Orthorhombic Hf2OF5 from first principles

This crystal was modelled from Ti2OF5 (Imm2; itself a constructed crystal) by replacing Ti by Hf.

r2SCAN: meta-GGA DFT (VASP), gave the structure
PBEsol: plane-wave DFT (GPAW), relaxed for itself
BEEF-vdW: plane-wave DFT (VASP), relaxed for itself

Computing times, on virtual CPUs of a shared Intel Xeon server
Method | k-points | One run
r2SCAN (VASP) | 10×10×10 | not given
PBEsol (GPAW) | 10×10×10 | 5.9 min on 8 CPUs
BEEF-vdW (VASP) | 10×10×10 | not given
LAK (VASP) | 10×10×10 | not given
One run is the wall time to compute the 8-atom cell from scratch, at fixed geometry with those k-points, plus any analysis of its bands, orbitals and charges, which differs between methods.

Optical values are for the mean permittivity over polarisations, from direct transitions, broadened by 0.1 eV or more, and lack excitons, local fields and phonons. They have a k-mesh of their own (14×14×14), which can leave them a few per cent off. Free electrons have Gaussian fillings of 0.2 eV here, and an assumed damping of 0.1 eV. In tests on transparent crystals, the index at 589 nm was typically 11% too high in PBEsol and 6% too high in r2SCAN. In tests on known metals, the reflectance of orange or red light was typically 5 points off, but up to 30 in coloured ones such as copper and gold. A good reflector's index mostly follows from the damping, and can be several times off. In tests on known crystals, the index and extinction at 193 nm were typically 0.1 off, and at times 0.6. BEEF-vdW is a GGA with nonlocal correlation for dispersion forces, fitted with surface chemistry in mind. The density of states is a broadened average over interpolated bands, and can be 20% or more from the value at the Fermi level itself.

The crystal is orthorhombic (Immm). Its primitive cell in extended XYZ format, in Å:
8
Lattice="-3.1365 4.0397 2.671 3.1365 -4.0397 2.671 3.1365 4.0397 -2.671" pbc="T T T"
O 0 0 0.003
F 0 4.04 0.003
F 1.568 -2.02 1.339
F -1.568 2.02 1.339
F 1.568 2.02 -1.332
F 1.568 2.02 1.339
Hf 0 6.165 0.003
Hf 0 1.914 0.003

Property | Method and value
Formation energy (eV/atom) | r2SCAN gives −3.772, PBEsol gives −3.412, BEEF-vdW gives −3.570
Volume per atom (Å³) | r2SCAN gives 16.92, PBEsol gives 17.13, BEEF-vdW gives 17.72
Reflectance at 589 nm (%) | r2SCAN gives 3.5, PBEsol gives 0.5
Refractive index at 589 nm | r2SCAN gives 0.75, PBEsol gives 0.92
Extinction coefficient at 193 nm | r2SCAN gives 0.23, PBEsol gives 0.39
Density of states at E_F (states/eV per atom) | r2SCAN gives 0.37, PBEsol gives 0.39, BEEF-vdW gives 0.42

It has no band gap in r2SCAN, and the states at the Fermi level are mainly Hf d. The machine-learned potential SevenNet-l3i5 has no result, as it relaxes the crystal to another structure.